Relaxed surfaces of Be2B2O5 (Fdd2)

Miller indices refer to the conventional cell with roughly a = 12.2 Å, b = 10.6 Å, c = 4.4 Å. A slab's termination, or an adsorbate's site, needn't be the most stable one. Unless it was free, the lattice is the bulk crystal's, which may come from another functional.

A (131) slab (16 B, 16 Be and 40 O atoms), relaxed in r2SCAN with the first 31 atoms held:
72
Lattice="6.449 0 0 -2.4925 8.3164 0 0 0 23.6359" pbc="T T F"
Be 0.674 6.522 9.892
O 4.312 1.753 9.961
O 3.499 6.041 10.065
B 3.773 2.949 10.35
O 2.433 3.236 10.254
B 3.111 7.283 10.491
O 1.778 7.55 10.615
B -1.113 8.268 10.63
Be -0.218 3.656 10.931
O -2.453 8.236 10.931
O 4.571 3.855 10.988
O 0.274 5.287 11.004
Be 3.837 0.671 11.196
O 2.177 0.769 11.378
Be 3.898 5.221 11.511
B -0.113 5.969 12.125
O 0.257 2.682 12.253
O -1.447 6.148 12.359
Be 1.505 1.574 12.599
O 2.651 5.121 12.668
O 4.33 1.092 12.773
O 0.772 6.603 12.961
B 2.111 6.317 13.057
B 3.942 2.334 13.198
O 2.609 2.601 13.323
B -0.282 3.319 13.338
O 4.827 3.287 13.638
Be -1.88 7.024 13.638
O 1.105 0.338 13.711
O 2.909 7.223 13.695
Be 2.175 4.038 13.903
O 4.592 0.211 6.505
B 0.864 8.293 6.652
O -0.355 8.125 6.843
O 1.091 4.073 6.945
Be 2.277 3.322 7.438
O 3.34 6.709 7.367
B 3.142 7.981 7.379
O 5.068 2.719 7.561
B 4.741 3.99 7.746
B 0.51 4.952 7.77
O 3.396 4.26 7.948
O -0.854 5.055 7.911
Be 1.448 0.361 8.191
O 6.281 0.556 8.194
O 1.989 1.947 8.309
Be 2.921 5.693 8.451
O 1.265 5.782 8.618
Be 5.577 1.92 8.746
B 1.547 2.613 9.427
O -0.569 7.667 9.533
O 0.229 2.771 9.688
O 0.527 4.091 14.134
Be 4.739 0.264 14.15
B 0.74 0.976 14.859
O -1.322 6.192 15.01
O 5.854 1.143 15.146
O 3.465 0.126 15.307
O 2.824 4.497 15.347
Be -0.164 4.9 15.358
O 1.609 1.595 15.731
B 2.941 1.306 15.777
Be 4.002 3.754 15.969
B 2.387 5.643 15.985
O 1.046 5.865 16.006
Be 0.278 7.221 16.025
Be 5.379 2.294 16.078
O -0.942 3.83 16.239
B -1.83 6.678 16.249
O 3.805 2.229 16.299
O 3.291 6.46 16.609
O -0.953 7.381 16.959

A (111) slab (12 B, 12 Be and 30 O atoms), relaxed in r2SCAN with the first 20 atoms held:
54
Lattice="5.7018 0 0 0.9397 6.3801 0 0 0 25.1549" pbc="T T F"
O 1.139 3.612 10.462
O 4.349 2.896 10.702
Be 3.437 0.175 10.781
O 3.068 5.486 11.009
O 5.919 5.924 11.163
Be 5.806 3.085 11.576
B 3.417 2.641 11.671
O 3.05 1.348 11.908
B 2.952 4.958 12.266
O 0.558 1.757 12.544
O 2.928 3.608 12.514
B 5.803 5.549 12.474
O 5.565 4.237 12.765
Be 2.015 1.062 13.108
O 2.714 5.8 13.315
O 4.839 0.067 13.512
B 5.328 1.349 13.459
Be 5.348 3.83 14.308
O 4.961 2.21 14.453
O 2.47 1.493 14.693
O 4.171 0.614 6.898
O 0.761 4.281 6.945
Be 5.35 1.539 7.02
O 1.05 0.986 7.249
B 5.297 4.089 7.562
Be 1.956 4.417 7.847
O 4.922 2.795 7.901
B 3.764 0.031 8.004
O 4.41 5.046 8.049
B 1.018 0.575 8.5
O 2.474 3.102 8.633
O 1.772 5.633 8.852
Be 3.884 2.38 9.015
O 3.637 0.746 9.24
B 1.507 2.697 9.503
O 1.014 1.443 9.61
Be 1.527 5.216 10.309
Be 2.524 5.125 14.714
O 1.157 4.068 15.014
O 4.024 4.524 15.228
Be 3.912 1.684 15.528
B 1.528 1.249 15.625
O 1.99 6.379 15.788
B 1.1 3.64 16.312
B 3.916 4.136 16.543
O 4.248 0.339 16.56
O 1.226 2.243 16.627
Be 6.477 5.875 16.61
O 3.686 2.801 16.791
O 0.941 4.496 17.31
B 4.229 6.321 17.528
Be 2.558 2.164 17.647
O 3.907 4.985 17.605
O 2.678 0.845 18.295

A (101) slab (20 B, 20 Be and 50 O atoms), relaxed in r2SCAN with the first 36 atoms held:
90
Lattice="6.449 0 0 0 10.4216 0 0 0 25.2576" pbc="T T F"
B 2.111 2.351 10.96
B 5.336 5.465 10.96
O 5.892 8.517 11.031
O 2.668 9.721 11.031
O 0.772 2.605 11.123
O 3.996 5.211 11.123
Be 3.067 8.08 11.298
Be 6.292 10.158 11.298
O 5.044 0.701 11.945
Be 4.569 2.341 11.875
Be 1.344 5.475 11.875
O 1.82 7.116 11.945
O 2.909 2.422 12.066
O 6.133 5.395 12.066
B 5.505 8.071 12.265
B 2.28 10.167 12.265
O 4.172 8 12.552
O 0.947 10.238 12.552
B 4.505 0.254 13.121
B 1.28 7.562 13.121
O 5.061 3.306 13.192
O 1.837 4.51 13.192
O 3.165 0 13.284
O 6.39 7.816 13.284
Be 2.237 2.869 13.458
Be 5.461 4.947 13.458
Be 0.513 0.264 14.036
Be 3.738 7.552 14.036
O 0.989 1.905 14.105
O 4.213 5.911 14.105
O 5.303 0.184 14.227
O 2.078 7.632 14.227
B 4.674 2.86 14.426
B 1.449 4.956 14.426
O 3.341 2.789 14.712
O 0.116 5.027 14.712
O 1.269 8.556 6.888
O 4.493 9.681 6.888
Be 4.713 8.241 7.264
Be 1.488 9.997 7.264
O 0.426 0.632 7.478
O 3.65 7.184 7.478
B 4.005 0.006 7.858
B 0.78 7.81 7.858
O 5.919 7.971 8.283
O 2.695 10.267 8.283
B 6.2 0.619 8.6
O 4.789 0.942 8.606
O 1.564 6.874 8.606
B 2.976 7.197 8.6
O 0.222 3.774 9.053
O 3.446 4.042 9.053
Be 3.949 2.57 9.316
Be 0.725 5.246 9.316
Be 2.075 0.28 9.656
Be 5.299 7.536 9.656
O 0.389 0.242 9.826
O 3.613 7.574 9.826
O 2.632 1.769 9.861
O 5.857 6.047 9.861
B 6.357 3.053 10.115
B 3.133 4.763 10.115
O 5.052 2.739 10.465
O 1.828 5.077 10.465
B 0.454 2.431 15.284
B 3.679 5.385 15.284
O 5.538 2.571 15.451
O 2.313 5.245 15.451
O 4.25 8.422 15.517
Be 1.808 8.476 15.463
O 1.026 9.816 15.517
Be 5.033 9.762 15.463
Be 2.7 2.346 16.053
Be 5.924 5.47 16.053
O 1.249 2.664 16.338
O 4.474 5.152 16.338
O 2.416 7.904 16.834
B 3.792 7.938 16.76
B 0.568 10.3 16.76
O 5.64 10.334 16.834
O 3.344 1.281 16.979
O 0.12 6.535 16.979
Be 4.554 0.553 17.729
Be 1.329 7.264 17.729
O 1.328 0.169 17.822
O 4.553 7.648 17.822
B 2.662 0.461 17.926
B 5.887 7.355 17.926
O 0.358 7.867 18.75
O 3.583 10.371 18.75
